Relaxed structures: Sb2Te3 on GaTe

In the stack, the two sheets are strained by up to about 3% to share a cell.

The stack (Ga26Sb24Te62), relaxed in r2SCAN+rVV10:
112
Lattice="14.7117 0 0 -7.3558 12.7407 0 0 0 30.0898" pbc="T T F"
Te 8.488 0.327 7.002
Te 4.528 1.306 7.003
Te 0.567 2.286 7.005
Te 11.317 3.268 7.003
Te 7.356 4.247 7
Te 3.396 5.227 7.002
Te -0.566 6.207 7.003
Te 10.184 7.187 7.002
Te 6.223 8.167 7.003
Te 2.262 9.148 7.003
Te -1.698 10.127 7.003
Te -5.659 11.107 7.005
Te 5.093 12.088 7.005
Ga 0 0 8.261
Ga 10.751 0.984 8.259
Ga 6.792 1.962 8.257
Ga 2.834 2.938 8.258
Ga -1.131 3.922 8.258
Ga 9.617 4.9 8.257
Ga 5.66 5.879 8.256
Ga 1.699 6.86 8.256
Ga -2.265 7.839 8.257
Ga 8.484 8.819 8.259
Ga 4.524 9.8 8.259
Ga 0.565 10.783 8.258
Ga -3.393 11.759 8.259
Ga 10.751 0.989 10.69
Ga 6.794 1.963 10.688
Ga 2.839 2.933 10.687
Ga -1.129 3.918 10.685
Ga 9.615 4.902 10.688
Ga 5.661 5.877 10.686
Ga 1.701 6.859 10.679
Ga -2.269 7.84 10.683
Ga 8.479 8.817 10.69
Ga 4.525 9.804 10.688
Ga 0.564 10.786 10.684
Ga -3.397 11.758 10.69
Ga -7.356 12.739 10.693
Te 0.576 2.289 11.948
Te 3.402 5.235 11.938
Te -0.56 6.203 11.924
Te 10.185 7.178 11.95
Te 2.254 9.153 11.929
Te -1.704 10.119 11.939
Te 8.481 0.328 11.953
Te 4.531 1.306 11.956
Te 11.321 3.266 11.953
Te 7.358 4.248 11.96
Te 6.219 8.171 11.953
Te -5.659 11.103 11.958
Te 5.088 12.092 11.955
Te 2.761 0.174 15.692
Te 10.124 0.17 15.695
Te -0.929 2.293 15.698
Te 6.442 2.293 15.691
Te 2.754 4.407 15.707
Te 10.111 4.422 15.695
Te -0.923 6.547 15.719
Te 6.442 6.531 15.695
Te -4.592 8.673 15.698
Te 2.771 8.653 15.715
Te -0.904 10.798 15.707
Te 6.444 10.782 15.692
Sb 0.312 0.168 17.408
Sb 7.666 0.168 17.408
Sb 3.986 2.29 17.408
Sb 11.348 2.292 17.407
Sb 0.313 4.414 17.418
Sb 7.666 4.418 17.404
Sb -3.368 6.541 17.414
Sb 3.989 6.543 17.415
Sb 0.309 8.664 17.422
Sb 7.665 8.667 17.408
Sb -3.372 10.786 17.411
Sb 3.991 10.79 17.412
Te 5.217 0.171 19.402
Te 12.57 0.17 19.397
Te 1.535 2.293 19.397
Te 8.892 2.294 19.411
Te -2.145 4.418 19.402
Te 5.214 4.414 19.407
Te 1.536 6.539 19.397
Te 8.891 6.54 19.404
Te -2.141 8.665 19.398
Te 5.215 8.662 19.398
Te -5.819 10.787 19.394
Te 1.538 10.788 19.401
Sb 2.765 0.171 21.394
Sb 10.114 0.174 21.389
Sb -0.918 2.295 21.394
Sb 6.442 2.296 21.386
Sb 2.766 4.417 21.392
Sb 10.114 4.415 21.387
Sb -0.918 6.539 21.393
Sb 6.441 6.536 21.389
Sb -4.595 8.66 21.394
Sb 2.761 8.665 21.394
Sb -0.916 10.79 21.392
Sb 6.438 10.788 21.396
Te 0.309 0.169 23.095
Te 7.667 0.168 23.097
Te 3.985 2.292 23.096
Te 11.345 2.293 23.096
Te 0.308 4.417 23.095
Te 7.665 4.418 23.097
Te -3.368 6.543 23.096
Te 3.986 6.539 23.096
Te 0.311 8.663 23.096
Te 7.666 8.665 23.095
Te -3.368 10.789 23.095
Te 3.99 10.785 23.095
